Relaxed structures: R-3c PrAlO3(01-12) on I41/amd TiO2(112)

1 cell of PrAlO3(01-12) on 1 of TiO2(112), with [01-1-1] along [1-10]; the film is strained by +2.3% and +1.0% in the plane and −1.3% along its normal. The learned potential PET-MAD placed the film on the substrate, for up to three pairs of terminations. DFT then relaxed up to 6 Å on each side of the interface, with the rest of the substrate held and the rest of the film rigid, and the same atoms of each slab alone.

The interface (10 Al, 62 O, 10 Pr and 16 Ti atoms), relaxed in r2SCAN+rVV10:
98
Lattice="5.3533 0 0 0 5.4594 0 0 0 51.2" pbc="T T F"
O 5.276 2.22 6.886
O 4.09 4.95 6.888
Ti 4.228 1.005 7.873
Ti 5.136 3.733 7.873
O 0.067 0.151 8.867
O 3.947 2.88 8.868
O 2.679 0.786 9.128
O 1.334 3.515 9.13
Ti 2.595 2.453 10.156
Ti 1.419 5.182 10.152
O 1.326 1.464 11.121
O 2.688 4.193 11.122
O 3.99 2.121 11.506
O 0.023 4.851 11.504
Ti 0 1.102 12.467
Ti 4.015 3.832 12.467
O 4.015 0.102 13.44
O 0 2.831 13.44
O 1.338 0.79 13.827
O 2.677 3.52 13.827
Ti 1.338 2.519 14.8
Ti 2.677 5.249 14.8
O 2.677 1.519 15.773
O 1.338 4.249 15.773
O 0 2.208 16.16
O 4.015 4.937 16.16
Ti 4.015 1.207 17.133
Ti 0 3.937 17.133
O 0 0.207 18.106
O 4.015 2.937 18.106
O 2.677 0.895 18.493
O 1.338 3.625 18.493
Ti 2.677 2.625 19.466
Ti 1.338 5.354 19.466
O 1.278 1.617 20.366
O 2.612 4.344 20.521
O 3.984 2.327 20.818
O 5.339 4.988 20.817
Ti 5.297 1.265 21.798
Ti 4.012 4.108 21.782
O 4.008 0.307 22.774
O 5.252 2.96 22.805
O 1.436 1.016 22.974
O 2.926 3.638 23.377
Ti 1.427 2.789 23.851
Ti 2.399 5.414 24.353
O 1.047 4.343 24.832
O 1.765 1.769 25.359
O 3.743 5.343 25.562
Pr 4.172 2.354 25.911
O 0.091 3.64 27.355
O 2.84 3.564 27.396
Al 4.071 5.058 27.475
O 0.035 1.03 27.55
Al 1.464 2.3 27.567
O 2.786 0.982 27.75
O 4.139 4.832 29.334
Pr 1.412 5.034 29.277
Pr 4.124 2.347 29.409
O 1.382 2.544 29.374
O 0.157 0.877 31.069
O 2.825 1.011 31.071
Al 1.421 2.318 31.22
Al 4.101 5.045 31.208
O 0.02 3.622 31.346
O 2.698 3.737 31.353
O 1.413 2.148 33.071
Pr 4.095 2.31 33.072
Pr 1.419 5.052 33.07
O 4.098 5.213 33.071
O 2.819 3.619 34.791
O 0.141 3.741 34.797
Al 1.402 2.315 34.928
Al 4.079 5.046 34.928
O 2.664 0.893 35.059
O 5.342 1.008 35.066
Pr 4.063 2.322 36.783
O 1.389 2.483 36.784
O 4.058 4.878 36.784
Pr 1.385 5.039 36.785
O 0.11 0.889 38.504
O 2.785 1.011 38.51
Al 1.37 2.316 38.641
Al 4.046 5.045 38.64
O 5.338 3.636 38.775
O 2.659 3.748 38.792
O 1.373 2.096 40.447
Pr 4.038 2.309 40.481
Pr 1.359 5.03 40.622
O 4.06 5.247 40.588
Al 1.368 2.282 42.203
O 0.057 3.624 42.277
O 2.709 3.602 42.271
Al 4.043 5.179 42.534
O 0.001 1.097 42.551
O 2.706 1.068 42.553
Pr 4.048 2.622 44.031
O 4.049 4.722 44.298

The strained slab of R-3c PrAlO3(01-12) alone (10 Al, 30 O and 10 Pr atoms), relaxed in r2SCAN+rVV10:
50
Lattice="5.3533 0 0 0 5.4594 0 0 0 32" pbc="T T F"
O 4.118 5.332 6.649
Pr 4.119 2.052 6.981
O 0.101 3.518 8.393
O 2.798 3.498 8.392
Al 4.115 4.9 8.397
O 0.102 0.991 8.71
O 2.757 0.976 8.699
Al 1.441 2.311 8.754
O 4.1 4.782 10.343
Pr 1.446 5.028 10.321
Pr 4.123 2.296 10.464
O 1.437 2.537 10.496
O 0.155 0.848 12.116
O 2.827 0.968 12.136
Al 1.431 2.295 12.306
Al 4.106 5.003 12.26
O 0.029 3.593 12.416
O 2.706 3.708 12.423
O 1.422 2.119 14.141
Pr 4.103 2.281 14.142
Pr 1.427 5.023 14.141
O 4.107 5.184 14.141
O 2.828 3.59 15.861
O 0.149 3.712 15.867
Al 1.411 2.286 15.998
Al 4.088 5.016 15.998
O 2.673 0.864 16.129
O 5.35 0.979 16.136
Pr 4.071 2.293 17.853
O 1.398 2.454 17.854
O 4.066 4.849 17.854
Pr 1.394 5.01 17.855
O 0.119 0.86 19.574
O 2.794 0.982 19.58
Al 1.378 2.287 19.711
Al 4.055 5.016 19.71
O 5.346 3.607 19.845
O 2.667 3.719 19.862
O 1.381 2.067 21.517
Pr 4.046 2.28 21.551
Pr 1.367 5.001 21.692
O 4.069 5.218 21.658
Al 1.377 2.253 23.273
O 0.066 3.595 23.348
O 2.717 3.572 23.341
O 2.715 1.039 23.623
O 0.009 1.068 23.622
Al 4.052 5.15 23.604
Pr 4.057 2.593 25.102
O 4.058 4.693 25.369
